Relaxed structures from a DFT study of the ligand transfer F* + BCl3 → Cl* + BFCl2, which hands Cl to a top Al atom (originally bonded to 3 O and 3 F; already with 1 Cl in place of as many F) on fluorinated α-Al2O3(0001), with 15.3 F per nm²

They can include metastable forms and reference structures, such as a clean host or a free molecule. Learned potentials proposed many of the starting structures, and made any amorphous part.

A slab (Al42BCl4F41O42), relaxed in r2SCAN+rVV10 with the first 28 atoms held:
130
Lattice="12.5758 0 0 -6.2879 10.891 0 0 0 22.5" pbc="T T F"
F 10.91 0.639 6
F 1.387 1.123 6
F 3.873 1.349 6
F 6.419 2.195 6
F 9.472 2.679 6
F -0.618 2.905 6
F 1.928 3.751 6
F 4.981 4.235 6
F 7.466 4.461 6
F -2.563 5.307 6
F 0.489 5.791 6
F 2.975 6.017 6
F 5.521 6.863 6
F -4.002 7.347 6
F -1.516 7.573 6
F 1.03 8.419 6
F 4.082 8.903 6
F 6.568 9.129 6
F -3.462 9.975 6
F -0.409 10.459 6
F 2.077 10.684 6
Al 5.391 1.038 6.824
Al 0.899 2.593 6.824
Al 8.984 4.149 6.824
Al 4.492 5.705 6.824
Al 0.001 7.261 6.824
Al -4.491 8.817 6.824
Al 3.594 10.373 6.824
Al 0.899 9.854 7.149
Al 2.695 0.518 7.156
Al 10.782 2.074 7.155
Al 6.288 3.632 7.151
Al 1.797 5.186 7.152
Al -2.694 6.743 7.154
Al 5.39 8.298 7.153
O 4.278 0.076 8.065
O 6.779 0.559 8.061
O 9.605 0.925 8.062
O -0.205 1.627 8.079
O 2.283 2.105 8.075
O 5.113 2.481 8.062
O 7.872 3.192 8.064
O 10.372 3.668 8.065
O 0.624 4.033 8.064
O 3.381 4.741 8.063
O 5.881 5.225 8.063
O 8.706 5.596 8.066
O -1.11 6.299 8.064
O 1.387 6.778 8.062
O 4.213 7.145 8.061
O 6.974 7.861 8.069
O -3.104 8.34 8.069
O -0.276 8.701 8.059
O 2.481 9.413 8.06
O 4.981 9.89 8.068
O -4.769 10.262 8.08
Al 8.086 1.56 8.874
Al 3.594 3.111 8.878
Al -0.893 4.665 8.878
Al 7.184 6.229 8.881
Al 2.693 7.779 8.875
Al -1.79 9.335 8.876
Al 6.282 10.884 8.9
Al 5.395 1.039 9.421
Al 0.903 2.58 9.442
Al 8.983 4.158 9.423
Al 4.488 5.708 9.42
Al -0.002 7.258 9.421
Al -4.491 8.828 9.439
Al 3.589 10.37 9.42
O 8.362 0.117 10.234
O 11.181 0.49 10.232
O 3.879 1.681 10.233
O 6.697 2.044 10.236
O 9.19 2.522 10.234
O -0.623 3.226 10.236
O 2.208 3.594 10.241
O 4.711 4.081 10.237
O 7.466 4.789 10.24
O -2.287 5.156 10.239
O 0.211 5.627 10.237
O 2.963 6.331 10.232
O 5.796 6.707 10.233
O -1.52 7.893 10.235
O 1.304 8.26 10.232
O 3.794 8.728 10.219
O -0.671 10.289 10.218
O 1.119 0.946 10.311
O 8.297 7.196 10.252
O 6.558 9.452 10.265
O -3.182 9.827 10.264
Al 10.762 2.09 11.147
Al 0.906 9.854 11.149
Al 2.737 0.539 11.182
Al 6.296 3.639 11.159
Al 1.792 5.185 11.158
Al -2.692 6.747 11.166
Al 5.364 8.289 11.156
Al 8.073 1.558 11.47
Al 3.611 3.138 11.47
Al -0.9 4.67 11.473
Al 7.183 6.233 11.478
Al 2.682 7.772 11.467
Al -1.773 9.338 11.468
Al 6.228 10.888 11.515
F 7.047 0.399 12.295
F 9.585 1.244 12.305
F -0.536 1.501 12.302
F 2.602 1.988 12.316
F 5.12 2.811 12.306
F 7.603 3.03 12.304
F -1.951 3.528 12.295
F 0.614 4.347 12.304
F 3.111 4.599 12.304
F 6.161 5.072 12.308
F 8.699 5.927 12.316
F -1.379 6.136 12.31
F 1.647 6.624 12.301
F 4.189 7.435 12.294
F 6.657 7.682 12.317
F -2.784 8.182 12.32
F -0.26 9.012 12.298
F 2.215 9.249 12.294
F 5.107 9.732 12.254
F -2.155 10.859 12.265
Cl -4.761 10.393 12.936
B 9.728 1.034 15.335
Cl 9.334 2.729 15.34
Cl 2.169 10.739 15.288
Cl 11.391 0.525 15.394

A slab (Al42Cl2F40O42), relaxed in r2SCAN+rVV10 with the first 28 atoms held:
126
Lattice="12.5758 0 0 -6.2879 10.891 0 0 0 22.5" pbc="T T F"
F 10.91 0.639 6
F 1.387 1.123 6
F 3.873 1.349 6
F 6.419 2.195 6
F 9.472 2.679 6
F -0.618 2.905 6
F 1.928 3.751 6
F 4.981 4.235 6
F 7.466 4.461 6
F -2.563 5.307 6
F 0.489 5.791 6
F 2.975 6.017 6
F 5.521 6.863 6
F -4.002 7.347 6
F -1.516 7.573 6
F 1.03 8.419 6
F 4.082 8.903 6
F 6.568 9.129 6
F -3.462 9.975 6
F -0.409 10.459 6
F 2.077 10.684 6
Al 5.391 1.038 6.824
Al 0.899 2.593 6.824
Al 8.984 4.149 6.824
Al 4.492 5.705 6.824
Al 0.001 7.261 6.824
Al -4.491 8.817 6.824
Al 3.594 10.373 6.824
Al 6.29 3.635 7.149
Al 1.801 5.19 7.143
Al -2.7 6.742 7.148
Al 0.897 9.849 7.146
Al 2.671 0.509 7.158
Al 10.799 2.056 7.163
Al 5.396 8.321 7.167
O 9.569 0.932 8.048
O 2.315 2.137 8.04
O 6.981 7.826 8.039
O 4.279 0.079 8.069
O 6.772 0.545 8.077
O -0.203 1.636 8.087
O 5.128 2.483 8.062
O 7.88 3.184 8.085
O 10.369 3.653 8.089
O 0.635 4.053 8.05
O 3.386 4.758 8.062
O 5.881 5.217 8.068
O 8.711 5.578 8.069
O -1.112 6.301 8.066
O 1.386 6.786 8.068
O 4.215 7.152 8.074
O -3.1 8.321 8.058
O -0.283 8.706 8.071
O 2.463 9.416 8.077
O 4.965 9.898 8.088
O -4.775 10.249 8.076
Al 8.076 1.546 8.865
Al 3.612 3.135 8.861
Al -0.881 4.671 8.859
Al 7.188 6.218 8.876
Al 2.695 7.783 8.881
Al -1.816 9.328 8.867
Al 6.284 10.876 9.128
Al 5.394 1.033 9.404
Al 0.945 2.582 9.379
Al 8.982 4.14 9.437
Al 4.495 5.725 9.427
Al -0.01 7.269 9.427
Al -4.53 8.803 9.4
Al 3.586 10.374 9.412
O 11.087 0.507 10.206
O 1.16 1.003 10.193
O 3.897 1.689 10.218
O 6.693 2.049 10.229
O -0.558 3.265 10.198
O 2.219 3.612 10.228
O 4.701 4.085 10.243
O 0.212 5.646 10.25
O 2.97 6.346 10.245
O 5.799 6.706 10.248
O 8.299 7.164 10.231
O 6.578 9.382 10.211
O -3.213 9.81 10.213
O 8.347 0.11 10.299
O 9.215 2.482 10.336
O 7.462 4.766 10.251
O -2.284 5.133 10.25
O -1.536 7.89 10.25
O 1.287 8.266 10.257
O 3.791 8.758 10.262
O -0.728 10.305 10.263
Al 2.669 0.57 10.962
Al 10.933 2.076 10.952
Al 5.434 8.381 11.128
Al 6.266 3.65 11.157
Al 1.798 5.194 11.154
Al -2.714 6.727 11.155
Al 0.848 9.832 11.174
Al 8.012 1.549 11.458
Al 3.568 3.107 11.469
Al -0.897 4.676 11.467
Al 7.166 6.242 11.472
Al 2.708 7.785 11.477
Al -1.871 9.336 11.469
F 2.511 1.908 12.25
F -1.89 3.42 12.24
F 6.944 0.412 12.286
F -0.479 1.47 12.337
F 5.084 2.792 12.304
F 7.567 3.006 12.325
F 0.609 4.354 12.309
F 3.09 4.561 12.324
F 6.149 5.072 12.316
F 8.678 5.899 12.31
F -1.413 6.112 12.329
F 1.683 6.622 12.319
F 4.229 7.504 12.305
F 6.7 7.718 12.318
F -2.868 8.157 12.307
F -0.364 9.053 12.338
F 2.152 9.229 12.341
F -2.577 10.736 12.313
F 5.194 9.737 12.451
Al 11.488 0.258 13.384
Cl 9.44 1.014 13.4
Cl 12.412 0.087 15.214
